Relaxed point defects in Zr3Si2 (P4/mbm)

Each is one defect in a periodic cell, named by the atoms that it adds and removes. Nearby atoms may have rearranged, and its site needn't be the most stable one. Unless it was free, the lattice is the bulk crystal's, which may come from another functional.

Fe in place of one Zr atom (FeSi24Zr35, net moment 1.6 μB), relaxed in PBEsol:
60
Lattice="7.0592 7.0592 0 -7.0592 7.0592 0 0 0 10.9581" pbc="T T T"
Fe 0 0 0
Si 0.856 2.616 0
Zr -3.53 3.53 0
Zr 3.53 3.53 0
Si -0.862 4.367 0
Si -4.444 6.204 0
Si 2.692 6.197 0
Zr 0 7.059 0
Si -2.692 7.922 0
Si 4.444 7.915 0
Si 0.862 9.751 0
Si -0.856 11.503 0
Zr -1.201 2.255 1.823
Zr 1.24 4.749 1.817
Zr -2.31 5.819 1.817
Zr 4.804 5.858 1.823
Zr -4.804 8.26 1.823
Zr 2.31 8.299 1.817
Zr -1.24 9.37 1.817
Zr 1.201 11.863 1.823
Zr -3.53 3.53 3.64
Zr 3.53 3.53 3.64
Si -0.862 4.389 3.639
Si 2.67 6.197 3.639
Zr 0 7.059 3.635
Si -2.67 7.921 3.639
Si 0.862 9.729 3.639
Zr 0 0 3.682
Si 0.873 2.666 3.657
Si -4.393 6.187 3.657
Si 4.393 7.932 3.657
Si -0.873 11.453 3.657
Zr -1.228 2.303 5.479
Zr 1.231 4.768 5.479
Zr -2.291 5.828 5.479
Zr 4.756 5.831 5.479
Zr -4.756 8.288 5.479
Zr 2.291 8.291 5.479
Zr -1.231 9.35 5.479
Zr 1.228 11.815 5.479
Zr 0 0 7.276
Si 0.873 2.666 7.301
Zr -3.53 3.53 7.318
Zr 3.53 3.53 7.318
Si -0.862 4.389 7.319
Si -4.393 6.187 7.301
Si 2.67 6.197 7.319
Zr 0 7.059 7.323
Si -2.67 7.921 7.319
Si 4.393 7.932 7.301
Si 0.862 9.729 7.319
Si -0.873 11.453 7.301
Zr -1.201 2.255 9.135
Zr 1.24 4.749 9.142
Zr -2.31 5.819 9.142
Zr 4.804 5.858 9.135
Zr -4.804 8.26 9.135
Zr 2.31 8.299 9.142
Zr -1.24 9.37 9.142
Zr 1.201 11.863 9.135

Fe in place of one Si atom (FeSi23Zr36, net moment 1.5 μB), relaxed in PBEsol:
60
Lattice="7.0592 7.0592 0 -7.0592 7.0592 0 0 0 10.9581" pbc="T T T"
Si 0.853 2.66 0
Zr -3.533 3.548 0
Zr 3.504 3.543 0
Si -0.869 4.383 0
Si -4.389 6.199 0
Fe 2.681 6.21 0
Zr 0.013 7.034 0
Zr -7.041 7.056 0
Si -2.659 7.93 0
Si 4.384 7.914 0
Si 0.86 9.72 0
Si -0.869 11.449 0
Zr -1.24 2.289 1.821
Zr 1.243 4.773 1.81
Zr -2.298 5.827 1.824
Zr 4.749 5.841 1.818
Zr -4.762 8.291 1.824
Zr 2.312 8.279 1.818
Zr -1.228 9.361 1.834
Zr 1.23 11.819 1.825
Zr -3.53 3.531 3.642
Zr -7.058 7.059 3.642
Si 0.866 2.67 3.651
Si -0.86 4.396 3.651
Si -4.395 6.194 3.651
Si 2.665 6.195 3.652
Zr -0.005 7.06 3.663
Si -2.667 7.922 3.652
Si 4.397 7.926 3.66
Si 0.864 9.723 3.651
Zr -3.528 10.584 3.663
Si -0.866 11.453 3.651
Zr -1.227 2.303 5.479
Zr 1.229 4.759 5.479
Zr -2.303 5.824 5.479
Zr 4.764 5.826 5.479
Zr -4.765 8.286 5.479
Zr 2.296 8.293 5.479
Zr -1.233 9.356 5.479
Zr 1.229 11.818 5.479
Si 0.866 2.67 7.307
Zr -3.53 3.531 7.316
Si -0.86 4.396 7.307
Si -4.395 6.194 7.308
Si 2.665 6.195 7.306
Zr -7.058 7.059 7.316
Zr -0.005 7.06 7.295
Si -2.667 7.922 7.306
Si 4.397 7.926 7.298
Si 0.864 9.723 7.308
Zr -3.528 10.584 7.295
Si -0.866 11.453 7.308
Zr -1.24 2.289 9.137
Zr 1.243 4.773 9.148
Zr -2.298 5.827 9.134
Zr 4.749 5.841 9.14
Zr -4.762 8.291 9.134
Zr 2.312 8.279 9.14
Zr -1.228 9.361 9.125
Zr 1.23 11.819 9.133
